Relaxed surfaces of Ag2CdSnSe3S (Cm)

Miller indices refer to the conventional cell with roughly a = 8.5 Å, b = 8.6 Å, c = 7.4 Å, beta = 124.4°. A slab's termination, or an adsorbate's site, needn't be the most stable one. Unless it was free, the lattice is the bulk crystal's, which may come from another functional.

A (010) slab (6 Ag, 3 Cd, 3 S, 9 Se and 3 Sn atoms), relaxed in r2SCAN+rVV10:
24
Lattice="7.3224 0 0 -2.7394 6.8221 0 0 0 26.7753" pbc="T T F"
Se 2.717 0.897 6.934
Ag 0.507 0.629 7.917
Se 1.172 4.193 8.81
Sn 0.853 6.744 9.022
S 5.901 0.801 9.256
Cd -1.039 3.247 9.714
Ag -2.7 6.812 11.129
Se 2.534 0.715 11.227
Ag 1.853 3.311 11.161
Se 4.514 4.163 11.37
Se 6.185 0.805 13.388
Sn 5.833 3.332 13.388
S 0.867 4.026 13.388
Cd 1.007 6.584 13.388
Se 4.514 4.163 15.405
Se 2.534 0.715 15.549
Ag 1.853 3.311 15.615
Ag -2.7 6.812 15.646
Cd -1.039 3.247 17.061
S 5.901 0.801 17.519
Sn 0.853 6.744 17.754
Se 1.172 4.193 17.965
Ag 0.507 0.629 18.858
Se 2.717 0.897 19.842

A (111) slab (8 Ag, 4 Cd, 4 S, 12 Se and 4 Sn atoms), relaxed in r2SCAN+rVV10 with the first 12 atoms held:
32
Lattice="5.8494 0 0 -2.7929 10.658 0 0 0 27.2225" pbc="T T F"
S 3.102 9.739 11.323
Ag 1.397 1.121 11.785
Se 0.002 3.286 12.249
Cd 1.534 5.388 12.66
Se 0.019 7.514 13.032
Ag 1.673 9.523 13.351
Se 2.969 0.949 13.871
Sn 4.392 2.988 14.282
S 3.026 4.935 14.659
Ag -1.471 6.974 15.121
Se 2.983 9.14 15.584
Cd 1.458 0.583 15.996
Se 0.03 0.012 7.205
S 0.275 4.069 7.64
Sn 1.064 1.946 8.269
Se -0.146 8.152 8.699
Ag 1.146 5.934 8.994
Cd 1.558 10.057 9.269
Se 3.052 1.766 9.794
Ag -0.932 3.762 9.794
Se 3.157 5.659 10.557
Sn -1.347 7.807 10.893
Se 0.13 2.854 16.283
Ag 2.071 4.745 17.006
Se 0.149 6.75 17.203
Sn 1.44 8.92 17.62
S 3.145 0.427 17.952
Ag 4.169 2.989 18.016
Cd 3.948 6.344 18.832
Ag -1.423 10.024 19.081
Se 2.651 4.265 19.493
Se 2.657 8.502 19.829

A (111) slab (12 Ag, 6 Cd, 6 S, 18 Se and 6 Sn atoms), relaxed in r2SCAN+rVV10 with the first 16 atoms held:
48
Lattice="5.8494 0 0 -2.7929 10.658 0 0 0 33.8937" pbc="T T F"
Se 2.969 0.949 13.871
Sn 4.392 2.988 14.282
S 3.026 4.935 14.659
Ag -1.471 6.974 15.121
Se 2.983 9.14 15.584
Cd 1.458 0.583 15.996
Se -0.057 2.709 16.368
Ag 1.597 4.719 16.687
Se 0.101 6.803 17.207
Sn 1.524 8.842 17.617
S 2.95 0.13 17.995
Ag 4.303 2.17 18.457
Se 2.907 4.335 18.92
Cd -1.411 6.437 19.331
Se 2.924 8.563 19.703
Ag -1.271 10.572 20.022
Se 0.032 0.05 7.153
S 0.259 4.117 7.601
Sn 1.046 1.992 8.226
Se -0.172 8.178 8.662
Ag 1.148 5.977 8.963
Cd 1.533 10.088 9.192
Se 3.058 1.813 9.722
Ag -0.899 3.802 9.782
Se 3.165 5.682 10.511
Sn -1.361 7.841 10.867
S 3.053 9.761 11.265
Ag 1.484 1.058 11.695
Se 0.023 3.241 12.205
Cd 1.558 5.372 12.61
Se 0.029 7.514 12.99
Ag 1.695 9.529 13.335
Se 0.042 2.002 20.543
Sn 1.457 4.073 20.996
S 0.008 5.982 21.421
Ag 1.507 7.933 21.857
Se 0.056 10.136 22.284
Cd 4.357 1.618 22.678
Se 3.031 3.887 23.002
Ag -0.908 5.776 23.789
Se 3.056 7.791 23.963
Sn -1.496 9.973 24.313
S 0.202 1.479 24.628
Ag 1.235 4.048 24.744
Cd 0.988 7.407 25.584
Ag 4.282 0.424 25.773
Se -0.26 5.305 26.258
Se -0.292 9.582 26.536

A (11-2) slab (12 Ag, 6 Cd, 6 S, 18 Se and 6 Sn atoms), relaxed in r2SCAN+rVV10 with the first 16 atoms held:
48
Lattice="5.8494 0 0 2.8294 10.6884 0 0 0 33.9314" pbc="T T F"
Ag 4.39 5.945 13.852
S 5.819 3.97 14.363
Cd 4.326 1.94 14.641
Se 2.818 10.511 15.045
Ag 7.095 8.498 15.617
Se 2.736 6.352 15.846
Sn 1.336 4.301 16.318
Se 2.795 2.293 16.753
Ag 1.485 0.068 17.178
S 5.743 8.782 17.689
Cd 4.251 6.751 17.967
Se 5.762 4.633 18.371
Ag 4.19 2.62 18.943
Se 5.681 0.475 19.172
Sn 7.11 9.112 19.644
Se 2.719 7.104 20.079
S 3.199 4.956 7.599
Se 3.019 0.694 7.666
Ag 7.34 6.464 8.186
Cd 1.965 2.872 8.424
Se 5.483 7.698 9.219
Ag 4.294 10.433 9.318
Sn 4.409 5.402 9.662
Ag 4.073 1.048 10.001
Se 5.731 3.241 10.043
S 2.727 9.962 11.055
Cd 7.235 7.795 11.258
Se 2.863 5.637 11.695
Ag 1.27 3.56 12.259
Se 2.914 1.514 12.427
Sn 4.238 10.211 12.956
Se 5.696 8.167 13.407
Ag 1.498 4.813 20.442
S 2.852 2.845 21.071
Cd 1.318 0.813 21.349
Se 5.632 9.34 21.731
Ag 4.003 7.274 22.384
Se 5.692 5.279 22.474
Sn 4.232 3.269 23.041
Se 5.513 1.087 23.415
Ag 6.595 9.837 24.138
S 2.597 7.937 24.325
Cd 7.224 5.606 24.671
Ag 1.684 1.472 24.92
Se 3.024 3.65 25.225
Sn 4.594 8.096 25.647
Se 5.441 10.286 26.424
Se 5.578 6.11 26.669
